Relaxed surfaces of ScHfAgSe4 (Pm)

Miller indices refer to the conventional cell with roughly a = 6.7 Å, b = 3.9 Å, c = 7.5 Å, beta = 107.2°. A slab's termination, or an adsorbate's site, needn't be the most stable one. Unless it was free, the lattice is the bulk crystal's, which may come from another functional.

A (001) slab (4 Ag, 4 Hf, 4 Sc and 16 Se atoms), relaxed in r2SCAN with the first 10 atoms held:
28
Lattice="6.6977 0 0 0 7.6943 0 0 0 29.1075" pbc="T T F"
Se 4.488 0 12.053
Se 1.226 1.924 12.147
Se 4.488 3.847 12.053
Se 1.226 5.771 12.147
Ag 3.986 0 14.554
Ag 3.986 3.847 14.554
Se 6.408 0 16.067
Se 6.408 3.847 16.067
Se 2.985 1.924 16.153
Se 2.985 5.771 16.153
Ag 6.624 0 7.77
Se 2.335 0 8.994
Se 2.287 3.847 9.025
Se 5.578 1.979 9.109
Se 5.578 5.715 9.109
Hf 3.307 1.945 10.538
Hf 3.307 5.75 10.538
Sc 0.121 3.847 10.622
Sc 0.088 0 10.709
Hf 0.741 1.894 17.634
Hf 0.741 5.8 17.634
Sc 4.102 0 17.655
Sc 4.226 3.847 17.676
Se 1.852 0 19.137
Se 1.968 3.847 19.129
Se 5.257 1.843 19.201
Se 5.257 5.851 19.201
Ag 6.389 3.847 20.358

A (001) slab (2 Ag, 2 Hf, 2 Sc and 8 Se atoms), relaxed in r2SCAN with the first 7 atoms held:
14
Lattice="3.8471 0 0 0 6.6977 0 0 0 26.7003" pbc="T T F"
Hf 1.924 3.29 10.569
Sc 0 0.111 10.664
Se 1.924 1.226 12.147
Se 0 4.488 12.053
Ag 0 3.986 14.554
Se 0 6.408 16.067
Se 1.924 2.985 16.153
Ag 0 0.033 7.663
Se 0 2.338 8.965
Se 1.924 5.563 9.035
Hf 1.924 0.715 17.701
Sc 0 4.187 17.746
Se 0 1.868 19.121
Se 1.924 5.297 19.205

A (10-1) slab (3 Ag, 3 Hf, 3 Sc and 12 Se atoms), relaxed in r2SCAN with the first 7 atoms held:
21
Lattice="3.8471 0 0 0 8.1571 0 0 0 29.9425" pbc="T T F"
Se 1.924 6.629 13.292
Sc 0 4.662 13.563
Se 1.924 2.82 13.783
Ag 0 7.509 14.961
Se 0 4.984 16.295
Hf 1.924 3.148 16.36
Se 0 1.262 16.651
Se 1.924 1.878 7.386
Sc 0 0.147 7.993
Se 1.924 6.374 7.982
Ag 0 3.021 8.857
Hf 1.924 6.524 10.543
Se 0 0.22 10.626
Se 0 4.633 10.862
Se 1.924 3.214 19.152
Sc 0 1.303 19.298
Se 1.924 7.488 19.297
Ag 0 4.026 20.939
Hf 1.924 7.569 21.779
Se 0 1.294 22.048
Se 0 5.966 22.616

A (10-2) slab (4 Ag, 4 Hf, 4 Sc and 16 Se atoms), relaxed in r2SCAN with the first 11 atoms held:
28
Lattice="3.8471 0 0 0 12.8946 0 0 0 29.2081" pbc="T T F"
Sc 0 1.541 11.795
Se 1.924 3.42 12.436
Se 0 10.011 13.026
Hf 1.924 11.826 13.614
Ag 0 3.457 14.323
Se 0 0.601 14.38
Se 1.924 7.084 14.828
Sc 0 8.829 15.458
Se 1.924 10.708 16.1
Se 0 4.404 16.69
Hf 1.924 6.219 17.278
Se 1.924 5.488 7.529
Sc 0 7.161 8.406
Se 1.924 9.027 8.738
Se 0 2.621 9.35
Hf 1.924 4.395 9.866
Ag 0 9.161 10.581
Se 0 6.079 10.783
Se 1.924 12.653 11.198
Ag 0 10.954 17.955
Se 0 7.834 18.091
Se 1.924 1.371 18.155
Sc 0 3.121 18.952
Se 1.924 4.926 19.802
Hf 1.924 0.291 20.411
Se 0 11.394 20.479
Se 0 1.801 21.561
Ag 0 4.434 21.573
